Relaxed structures from a DFT study of the aqueous cleavage of the Al-O bond of Al(OH)2(H2O)-OAl(OH)2(H2O) (a cluster model of Al2O3) by H2PO4⁻; 3 further explicit waters

They can include metastable forms and fragments. Learned potentials proposed many of the starting structures.

The reactants' complex (2 Al, 16 H, 14 O and 1 P atoms, charge -1, singlet), relaxed in B3LYP-D4 in a continuum of water:
33
pbc="F F F"
O -0.681 -3.006 -2.414
Al -0.692 -1.505 -1.533
O -0.584 -0.14 -2.652
O -2.039 -1.337 -0.394
O 0.751 -1.262 -0.476
Al 1.919 0.08 -0.323
O 1.636 0.811 1.249
O 3.588 -0.348 -0.494
O 1.36 1.172 -1.676
O 0.354 -0.56 3.119
P -0.235 -2.005 2.758
O -1.706 -1.73 2.189
O 0.61 -2.617 1.654
O -0.376 -2.766 4.035
O -0.456 2.624 1.177
O 0.609 3.578 -1.096
O -2.635 1.275 0.166
H -0.901 -3.818 -1.938
H -0.634 -0.305 -3.603
H -2.877 -1.757 -0.634
H 3.902 -0.685 -1.343
H 2.374 1.257 1.687
H -1.777 -1.574 1.197
H 0.578 0.757 -2.197
H 1.123 2.142 -1.474
H 0.821 -0.075 2.374
H 0.716 -1.846 0.381
H -1.236 2.119 0.841
H 0.259 1.953 1.27
H 1.332 4.19 -0.889
H 0.185 3.356 -0.22
H -2.867 1.686 -0.68
H -2.418 0.335 -0.061

The products' complex (2 Al, 16 H, 14 O and 1 P atoms, charge -1, singlet), relaxed in B3LYP-D4 in a continuum of water:
33
pbc="F F F"
O 1.72 -0.43 -4.284
Al 0.937 0.169 -2.845
O 1.223 1.877 -2.515
O 1.609 -0.671 -1.362
O -0.754 -0.288 -2.837
Al -1.863 -0.018 0.728
O -3.424 0.704 0.993
O -1.742 -1.255 -0.496
O -1.332 -0.807 2.307
O 1.671 0.639 0.805
P 0.671 1.792 0.924
O 1.071 2.917 -0.132
O -0.739 1.308 0.458
O 0.617 2.434 2.285
O 1.075 -1.718 2.038
O -0.93 1.107 4.03
O 0.383 -2.811 -0.418
H 2.642 -0.185 -4.442
H 1.777 2.377 -3.13
H 1.666 -0.118 -0.487
H 1.215 -1.556 -1.099
H -4.202 0.131 0.998
H -1.482 -0.908 -1.386
H -0.412 -1.247 2.255
H -1.251 -0.12 3.052
H 1.147 2.551 -1.076
H -1.725 1.636 4.197
H -1.325 -0.024 -3.57
H 0.965 -2.298 1.254
H -0.364 1.662 3.421
H 0.276 -3.645 -0.898
H -0.508 -2.345 -0.422
H 1.388 -0.86 1.652

An intermediate (2 Al, 16 H, 14 O and 1 P atoms, charge -1, singlet), relaxed in B3LYP-D4 in a continuum of water:
33
pbc="F F F"
O -1.484 -0.619 1.615
Al -1.498 -1.131 -0.091
O -2.443 0.035 -1.008
O -2.011 -2.767 -0.376
O 0.232 -0.867 -0.561
Al 1.082 0.611 -1.14
O 2.666 0.496 -0.404
O 1.018 0.742 -2.885
O 1.674 -2.734 0.581
O 0.189 2.024 -0.576
P -0.763 2.656 0.461
O -0.599 1.833 1.815
O -2.229 2.391 -0.055
O -0.524 4.096 0.718
O 2.142 0.929 2.28
O -1.595 0.432 -3.614
O 0.869 -1.484 2.839
H -2.287 -0.748 2.139
H -2.219 0.127 -1.964
H -1.576 -3.479 0.112
H 1.397 -0.657 2.73
H 3.355 1.097 -0.718
H 1.588 0.159 -3.404
H 2.63 -2.619 0.47
H 0.845 -1.585 -0.205
H -0.958 0.88 1.783
H -2.365 1.445 -0.458
H 1.284 1.387 2.202
H 2.412 0.78 1.341
H -0.626 0.532 -3.421
H -1.661 -0.36 -4.168
H -0.013 -1.231 2.478
H 1.469 -2.369 1.485

An intermediate (2 Al, 16 H, 14 O and 1 P atoms, charge -1, singlet), relaxed in B3LYP-D4 in a continuum of water:
33
pbc="F F F"
O -1.185 0.449 2.819
Al -1.444 0.903 1.129
O -2.463 -0.223 0.253
O -1.992 2.507 0.704
O 0.278 0.716 0.584
Al 1.204 -0.856 0.463
O 0.91 -1.045 2.379
O 0.442 -2.409 0.139
O 2.962 -0.691 0.505
O 1.989 0.847 -3.665
P 2.053 0.84 -2.179
O 1.245 -0.466 -1.574
O 1.485 2.032 -1.437
O 3.524 0.508 -1.688
O -1.233 -0.233 -2.178
O -2.017 -2.864 1.12
O -1.184 2.577 -2.019
H -1.93 0.122 3.342
H -2.431 -1.147 0.582
H 0.095 -0.541 2.714
H -1.571 3.266 1.13
H 0.863 -1.946 2.738
H 0.45 -2.718 -0.776
H 3.497 0.081 -0.763
H 3.379 -0.498 1.355
H 0.242 -0.437 -1.862
H -0.212 2.497 -1.885
H -1.28 0.746 -2.301
H -1.721 -0.351 -1.317
H -1.081 -2.743 0.8
H -1.946 -2.92 2.085
H -1.538 2.633 -1.103
H 0.611 1.363 -0.094
